Relaxed surfaces of Ir9O (Cmcm)

Miller indices refer to the conventional cell with roughly a = 2.7 Å, b = 38.3 Å, c = 5.4 Å. A slab's termination, or an adsorbate's site, needn't be the most stable one. Unless it was free, the lattice is the bulk crystal's, which may come from another functional.

A (010) slab (18 Ir and 2 O atoms), relaxed in r2SCAN:
20
Lattice="2.722 0 0 0 5.4182 0 0 0 32.2475" pbc="T T F"
O 0 4.064 7.196
Ir 0 0.08 8.449
Ir 0 2.629 8.449
Ir 1.361 1.355 10.314
Ir 1.361 4.064 10.385
Ir 0 2.711 12.278
Ir 0 5.417 12.278
Ir 1.361 1.355 14.196
Ir 1.361 4.064 14.21
Ir 0 0 16.124
Ir 0 2.709 16.124
Ir 1.361 1.355 18.037
Ir 1.361 4.064 18.052
Ir 0 0.002 19.97
Ir 0 2.707 19.97
Ir 1.361 1.355 21.863
Ir 1.361 4.064 21.934
Ir 0 2.789 23.799
Ir 0 5.338 23.799
O 0 1.355 25.051

A (010) slab with H added as an adsorbate (1 H, 54 Ir and 6 O atoms), relaxed in r2SCAN with the first 33 atoms held:
61
Lattice="2.722 5.4182 0 -5.444 5.4182 0 0 0 32.2475" pbc="T T F"
O -2.722 4.064 5.946
O 0 4.064 5.946
O -2.722 9.482 5.946
Ir 0 0.08 7.199
Ir 0 2.629 7.199
Ir -2.722 5.498 7.199
Ir 0 5.498 7.199
Ir -2.722 8.047 7.199
Ir 0 8.047 7.199
Ir -1.361 1.355 9.064
Ir -4.083 4.064 9.135
Ir -1.361 4.064 9.135
Ir 1.361 4.064 9.135
Ir -4.083 6.773 9.064
Ir -1.361 6.773 9.064
Ir -2.722 2.711 11.028
Ir 0 2.711 11.028
Ir -2.722 5.417 11.028
Ir 0 5.417 11.028
Ir -2.722 8.129 11.028
Ir -2.722 10.835 11.028
Ir -1.361 1.355 12.946
Ir -4.083 6.773 12.946
Ir -1.361 6.773 12.946
Ir -4.083 4.064 12.96
Ir -1.361 4.064 12.96
Ir 1.361 4.064 12.96
Ir 0 0 14.874
Ir -2.722 2.709 14.874
Ir 0 2.709 14.874
Ir -2.722 5.418 14.874
Ir 0 5.418 14.874
Ir -2.722 8.127 14.874
Ir -1.361 1.354 16.786
Ir -1.361 4.065 16.8
Ir 1.361 4.066 16.798
Ir -4.083 6.772 16.787
Ir -1.36 6.774 16.785
Ir -1.361 9.479 16.798
Ir 0.001 0.004 18.72
Ir -2.72 2.708 18.721
Ir 0.001 2.704 18.72
Ir -2.723 5.423 18.72
Ir 0 5.422 18.716
Ir -2.724 8.121 18.716
Ir -1.363 1.356 20.625
Ir -4.084 6.773 20.623
Ir -1.358 6.77 20.621
Ir -1.36 4.064 20.666
Ir 1.366 4.061 20.678
Ir -1.371 9.485 20.675
Ir -2.725 2.772 22.51
Ir -2.713 5.339 22.543
Ir -0.005 5.358 22.508
Ir -2.714 8.199 22.531
Ir -0.009 2.795 22.559
Ir -2.727 10.755 22.55
O -0.015 1.356 23.801
O -2.647 6.771 23.849
O -0.07 6.774 24.006
H -1.009 6.774 24.325

A (010) slab with H added as an adsorbate (1 H, 54 Ir and 6 O atoms), relaxed in r2SCAN with the first 33 atoms held:
61
Lattice="2.722 5.4182 0 -5.444 5.4182 0 0 0 32.2475" pbc="T T F"
O -2.722 4.064 5.946
O 0 4.064 5.946
O -2.722 9.482 5.946
Ir 0 0.08 7.199
Ir 0 2.629 7.199
Ir -2.722 5.498 7.199
Ir 0 5.498 7.199
Ir -2.722 8.047 7.199
Ir 0 8.047 7.199
Ir -1.361 1.355 9.064
Ir -4.083 4.064 9.135
Ir -1.361 4.064 9.135
Ir 1.361 4.064 9.135
Ir -4.083 6.773 9.064
Ir -1.361 6.773 9.064
Ir -2.722 2.711 11.028
Ir 0 2.711 11.028
Ir -2.722 5.417 11.028
Ir 0 5.417 11.028
Ir -2.722 8.129 11.028
Ir -2.722 10.835 11.028
Ir -1.361 1.355 12.946
Ir -4.083 6.773 12.946
Ir -1.361 6.773 12.946
Ir -4.083 4.064 12.96
Ir -1.361 4.064 12.96
Ir 1.361 4.064 12.96
Ir 0 0 14.874
Ir -2.722 2.709 14.874
Ir 0 2.709 14.874
Ir -2.722 5.418 14.874
Ir 0 5.418 14.874
Ir -2.722 8.127 14.874
Ir -1.36 1.354 16.784
Ir -4.083 4.065 16.8
Ir -1.361 4.063 16.8
Ir 1.361 4.064 16.801
Ir -4.084 6.774 16.784
Ir -1.361 6.773 16.79
Ir -0.001 0.005 18.72
Ir 0.001 2.704 18.72
Ir -2.722 5.422 18.72
Ir -0.001 5.423 18.72
Ir -2.721 8.123 18.72
Ir 0 8.124 18.72
Ir -1.354 1.354 20.628
Ir -4.09 6.773 20.628
Ir -1.361 6.773 20.619
Ir -4.081 4.062 20.68
Ir -1.363 4.065 20.68
Ir 1.361 4.064 20.676
Ir -2.716 2.785 22.544
Ir 0 2.808 22.52
Ir -2.728 5.342 22.544
Ir -2.722 10.738 22.52
Ir 0.007 5.353 22.557
Ir -2.729 8.192 22.557
O -2.735 6.768 23.825
O 0.013 6.777 23.825
O 0 1.355 23.94
H 0 1.355 24.899

A (010) slab with CH3 added as an adsorbate (1 C, 3 H, 54 Ir and 6 O atoms), relaxed in r2SCAN with the first 33 atoms held:
64
Lattice="2.722 5.4182 0 -5.444 5.4182 0 0 0 32.2475" pbc="T T F"
O -2.722 4.064 5.946
O 0 4.064 5.946
O -2.722 9.482 5.946
Ir 0 0.08 7.199
Ir 0 2.629 7.199
Ir -2.722 5.498 7.199
Ir 0 5.498 7.199
Ir -2.722 8.047 7.199
Ir 0 8.047 7.199
Ir -1.361 1.355 9.064
Ir -4.083 4.064 9.135
Ir -1.361 4.064 9.135
Ir 1.361 4.064 9.135
Ir -4.083 6.773 9.064
Ir -1.361 6.773 9.064
Ir -2.722 2.711 11.028
Ir 0 2.711 11.028
Ir -2.722 5.417 11.028
Ir 0 5.417 11.028
Ir -2.722 8.129 11.028
Ir -2.722 10.835 11.028
Ir -1.361 1.355 12.946
Ir -4.083 6.773 12.946
Ir -1.361 6.773 12.946
Ir -4.083 4.064 12.96
Ir -1.361 4.064 12.96
Ir 1.361 4.064 12.96
Ir 0 0 14.874
Ir -2.722 2.709 14.874
Ir 0 2.709 14.874
Ir -2.722 5.418 14.874
Ir 0 5.418 14.874
Ir -2.722 8.127 14.874
Ir -1.362 1.356 16.785
Ir -1.361 4.064 16.802
Ir 1.361 4.065 16.801
Ir -4.083 6.773 16.79
Ir -1.361 6.772 16.785
Ir -1.361 9.481 16.8
Ir 0 0.003 18.719
Ir 0.001 2.705 18.72
Ir -2.724 5.422 18.721
Ir -0.001 5.422 18.721
Ir -2.723 8.124 18.72
Ir 0.001 8.123 18.72
Ir -4.084 6.773 20.619
Ir -1.357 6.771 20.626
Ir 1.356 6.774 20.628
Ir -4.083 4.063 20.682
Ir -1.36 4.064 20.681
Ir 1.363 4.064 20.683
Ir -2.726 2.793 22.52
Ir -0.003 5.332 22.521
Ir -2.717 8.206 22.544
Ir -2.726 10.761 22.545
Ir -0.004 2.778 22.56
Ir -2.717 5.347 22.558
O -0.013 1.352 23.826
O -2.719 6.775 23.823
O 0.053 6.773 23.949
C -0.082 6.777 25.364
H -1.138 6.765 25.633
H 0.402 7.675 25.747
H 0.427 5.895 25.753

A (010) slab with CH3 added as an adsorbate (1 C, 3 H, 54 Ir and 6 O atoms), relaxed in r2SCAN with the first 33 atoms held:
64
Lattice="2.722 5.4182 0 -5.444 5.4182 0 0 0 32.2475" pbc="T T F"
O -2.722 4.064 5.946
O 0 4.064 5.946
O -2.722 9.482 5.946
Ir 0 0.08 7.199
Ir 0 2.629 7.199
Ir -2.722 5.498 7.199
Ir 0 5.498 7.199
Ir -2.722 8.047 7.199
Ir 0 8.047 7.199
Ir -1.361 1.355 9.064
Ir -4.083 4.064 9.135
Ir -1.361 4.064 9.135
Ir 1.361 4.064 9.135
Ir -4.083 6.773 9.064
Ir -1.361 6.773 9.064
Ir -2.722 2.711 11.028
Ir 0 2.711 11.028
Ir -2.722 5.417 11.028
Ir 0 5.417 11.028
Ir -2.722 8.129 11.028
Ir -2.722 10.835 11.028
Ir -1.361 1.355 12.946
Ir -4.083 6.773 12.946
Ir -1.361 6.773 12.946
Ir -4.083 4.064 12.96
Ir -1.361 4.064 12.96
Ir 1.361 4.064 12.96
Ir 0 0 14.874
Ir -2.722 2.709 14.874
Ir 0 2.709 14.874
Ir -2.722 5.418 14.874
Ir 0 5.418 14.874
Ir -2.722 8.127 14.874
Ir -1.363 1.356 16.787
Ir -4.081 4.066 16.796
Ir -1.363 4.063 16.799
Ir 1.361 4.065 16.807
Ir -4.082 6.771 16.785
Ir -1.361 6.768 16.796
Ir 0.002 2.701 18.716
Ir -2.731 5.416 18.728
Ir 0.008 5.414 18.724
Ir -2.724 8.122 18.721
Ir 0.001 8.125 18.726
Ir -2.722 10.834 18.71
Ir -1.363 1.357 20.61
Ir -4.069 6.788 20.622
Ir -1.373 6.789 20.612
Ir -1.357 4.062 20.674
Ir 1.372 4.064 20.696
Ir -1.377 9.475 20.698
Ir -0.009 0.023 22.513
Ir 0.004 2.807 22.543
Ir -2.718 5.364 22.495
Ir -0.005 5.357 22.54
Ir -2.724 2.812 22.553
Ir -2.716 8.291 22.723
O -0.01 1.416 23.841
O -2.717 6.659 23.834
O -0.006 6.787 23.805
C -2.63 9.031 24.725
H -2.409 10.085 24.87
H -3.602 8.786 25.149
H -1.848 8.426 25.178
